Relaxed structures: Pm-3m RbMnF3(110) on Fm-3m ZrO2(110)

1 cell of RbMnF3(110) on 3 of ZrO2(110), with [1-10] along [1-1-2]; the film is strained by +4.8% and +4.8% in the plane and −2.7% along its normal. The learned potential PET-MAD placed the film on the substrate, for up to three pairs of terminations. DFT then relaxed up to 6 Å on each side of the interface, with the rest of the substrate held and the rest of the film rigid, and the same atoms of each slab alone.

The interface (42 F, 14 Mn, 66 O, 14 Rb and 33 Zr atoms), relaxed in r2SCAN+rVV10:
169
Lattice="3.5926 5.0807 0 -7.1852 5.0807 0 0 0 51.84" pbc="T T F"
O -5.389 3.863 6.508
O -1.797 3.863 6.508
O 1.796 3.863 6.508
O -5.389 6.308 6.509
O -1.796 6.308 6.509
O 1.797 6.308 6.509
Zr -3.592 5.079 6.772
Zr 0.001 5.079 6.772
Zr -3.592 10.16 6.772
Zr -1.795 2.539 8.163
Zr -5.387 7.62 8.163
Zr -1.795 7.62 8.163
O 0.001 1.272 8.345
O -3.591 3.796 8.345
O 0.002 3.796 8.345
O -3.592 6.353 8.345
O 0.001 6.353 8.345
O -3.591 8.877 8.345
O -1.796 1.271 10.139
O -5.389 3.819 10.139
O -1.796 3.819 10.139
O 1.797 3.819 10.139
O -5.388 6.352 10.139
O -1.796 6.352 10.139
Zr 0 0 10.213
Zr -3.593 5.081 10.213
Zr 0 5.081 10.213
O 0 1.27 11.928
Zr -1.796 2.54 11.928
Zr 1.796 2.54 11.928
O -3.593 3.81 11.928
O 0 3.81 11.928
O -3.593 6.351 11.928
O 0 6.351 11.928
Zr -1.796 7.621 11.928
O -3.593 8.891 11.928
Zr 0 0 13.724
O -1.796 1.27 13.724
O -5.389 3.811 13.724
O -1.796 3.811 13.724
O 1.796 3.81 13.724
Zr -3.593 5.081 13.724
Zr 0 5.081 13.724
O -5.389 6.351 13.724
O -1.796 6.351 13.724
O 0 1.27 15.52
Zr -1.796 2.54 15.52
Zr 1.796 2.54 15.52
O -3.593 3.81 15.52
O 0 3.81 15.52
O -3.593 6.351 15.52
O 0 6.351 15.52
Zr -1.796 7.621 15.52
O -3.593 8.891 15.52
Zr 0 0 17.317
O -1.796 1.27 17.317
O -5.389 3.811 17.317
O -1.796 3.811 17.317
O 1.796 3.81 17.317
Zr -3.593 5.081 17.317
Zr 0 5.081 17.317
O -5.389 6.351 17.317
O -1.796 6.351 17.317
O 0 1.27 19.113
Zr -1.796 2.54 19.113
Zr 1.796 2.54 19.113
O -3.593 3.81 19.113
O 0 3.81 19.113
O -3.593 6.351 19.113
O 0 6.351 19.113
Zr -1.796 7.621 19.113
O -3.593 8.891 19.113
O 1.82 6.113 20.686
O -1.748 8.745 20.847
Zr -0.005 0.012 20.9
Zr -3.619 5.008 20.876
Zr 0.08 5.079 20.859
O -1.913 3.627 20.988
O 1.813 3.669 20.974
O -5.399 6.213 20.966
O -1.804 6.206 20.985
O 0.184 6.466 22.58
O -0.186 1.428 22.696
O -0.083 3.941 22.728
Zr -1.776 7.554 22.655
Zr 1.709 2.606 22.816
O -3.789 3.924 22.825
O -3.612 6.482 22.807
O -3.33 9.043 22.769
Zr -1.863 2.79 23.038
O 1.831 4.018 24.327
Zr 0.031 5.261 24.325
Zr -0.053 0.142 24.408
Zr -3.829 5.242 24.449
O -1.912 4.204 24.546
O -5.555 6.503 24.474
O -1.42 6.742 24.54
O -1.819 1.47 24.78
O -5.431 4.16 25.089
F -3.425 6.3 26.175
F 0.225 4.864 26.335
Mn -1.848 7.752 26.387
F 3.332 5.201 26.56
Mn 1.653 6.304 27.079
Rb 1.696 2.542 27.196
F 0.018 7.523 27.195
Rb -2.043 4.635 27.606
F -2.578 7.547 28.367
F -0.812 2.408 28.475
F 1.104 5.093 28.722
F -4.439 5.245 28.719
Rb -6.992 5.084 29.918
Mn -3.506 6.438 30.031
Rb -3.597 2.577 30.058
Mn 0.148 3.851 30.099
F -5.281 7.72 30.064
F -1.627 5.13 30.155
F -0.783 2.602 31.478
F -4.376 5.143 31.478
F 1.013 5.143 31.478
F -2.58 7.683 31.478
Mn -1.682 1.332 32.923
F -3.478 2.602 32.923
Mn -5.274 3.873 32.923
F -7.07 5.143 32.923
Rb -1.682 5.143 32.923
Rb -5.274 7.683 32.923
F -0.783 2.602 34.369
F -4.376 5.143 34.369
F 1.013 5.143 34.369
F -2.58 7.683 34.369
Rb -3.478 2.602 35.814
Mn 0.115 3.873 35.814
Rb -7.07 5.143 35.814
F -1.682 5.143 35.814
Mn -3.478 6.413 35.814
F -5.274 7.683 35.814
F -0.783 2.602 37.26
F -4.376 5.143 37.26
F 1.013 5.143 37.26
F -2.58 7.683 37.26
Mn -1.682 1.332 38.705
F -3.478 2.602 38.705
Mn -5.274 3.873 38.705
F -7.07 5.143 38.705
Rb -1.682 5.143 38.705
Rb -5.274 7.683 38.705
F -0.783 2.602 40.151
F -4.376 5.143 40.151
F 1.013 5.143 40.151
F -2.58 7.683 40.151
Rb -3.475 2.605 41.466
Mn 0.108 3.834 41.519
Rb -7.068 5.145 41.466
F -1.722 5.091 41.536
Mn -3.485 6.369 41.521
F -5.334 7.646 41.537
F 0.973 5.096 42.793
F -2.622 7.629 42.789
F -0.768 2.634 43.07
F -4.357 5.179 43.052
Mn -1.706 1.287 44.114
Mn -5.302 3.826 44.115
F -3.424 2.726 44.165
F -6.99 5.247 44.164
Rb -1.496 5.41 44.511
Rb -5.086 7.95 44.51
F 1.159 5.364 45.483
F -2.444 7.887 45.478

The strained slab of Pm-3m RbMnF3(110) alone (42 F, 14 Mn and 14 Rb atoms), relaxed in r2SCAN+rVV10:
70
Lattice="3.5926 5.0807 0 -7.1852 5.0807 0 0 0 33.6" pbc="T T F"
F 1.256 5.443 7.113
F -2.342 7.999 7.085
Rb -1.37 5.56 8.091
Rb -4.963 8.101 8.098
Mn -1.487 1.583 8.345
F -3.139 3.033 8.33
Mn -5.08 4.115 8.327
F -6.743 5.589 8.35
F -0.5 3 9.492
F -4.08 5.516 9.485
F 1.285 5.502 9.846
F -2.309 8.042 9.837
Rb -3.229 2.938 11.141
Mn 0.328 4.142 11.095
F -1.499 5.398 11.096
Rb -6.809 5.46 11.136
Mn -3.267 6.683 11.097
F -5.088 7.92 11.079
F -0.58 2.864 12.545
F -4.173 5.405 12.545
F 1.216 5.405 12.545
F -2.376 7.945 12.545
Mn -1.478 1.594 13.99
F -3.275 2.864 13.99
Mn -5.071 4.135 13.99
F -6.867 5.405 13.99
Rb -1.478 5.405 13.99
Rb -5.071 7.945 13.99
F -0.58 2.864 15.436
F -4.173 5.405 15.436
F 1.216 5.405 15.436
F -2.376 7.945 15.436
Rb -3.275 2.864 16.881
Mn 0.318 4.134 16.881
Rb -6.867 5.405 16.881
F -1.478 5.405 16.881
Mn -3.275 6.675 16.881
F -5.071 7.945 16.881
F -0.58 2.864 18.327
F -4.173 5.405 18.327
F 1.216 5.405 18.327
F -2.376 7.945 18.327
Mn -1.478 1.594 19.772
F -3.275 2.864 19.772
Mn -5.071 4.135 19.772
F -6.867 5.405 19.772
Rb -1.478 5.405 19.772
Rb -5.071 7.945 19.772
F -0.58 2.864 21.218
F -4.173 5.405 21.218
F 1.216 5.405 21.218
F -2.376 7.945 21.218
Rb -3.272 2.866 22.533
Rb -6.865 5.407 22.533
Mn 0.311 4.096 22.586
F -1.519 5.353 22.604
Mn -3.282 6.631 22.588
F -5.13 7.907 22.604
F 1.176 5.357 23.86
F -2.418 7.891 23.856
F -0.565 2.895 24.137
F -4.154 5.441 24.119
Mn -1.503 1.549 25.181
F -3.221 2.988 25.232
Mn -5.099 4.088 25.182
F -6.787 5.509 25.231
Rb -1.293 5.672 25.578
Rb -4.883 8.211 25.577
F -2.24 8.149 26.546
F 1.362 5.626 26.55
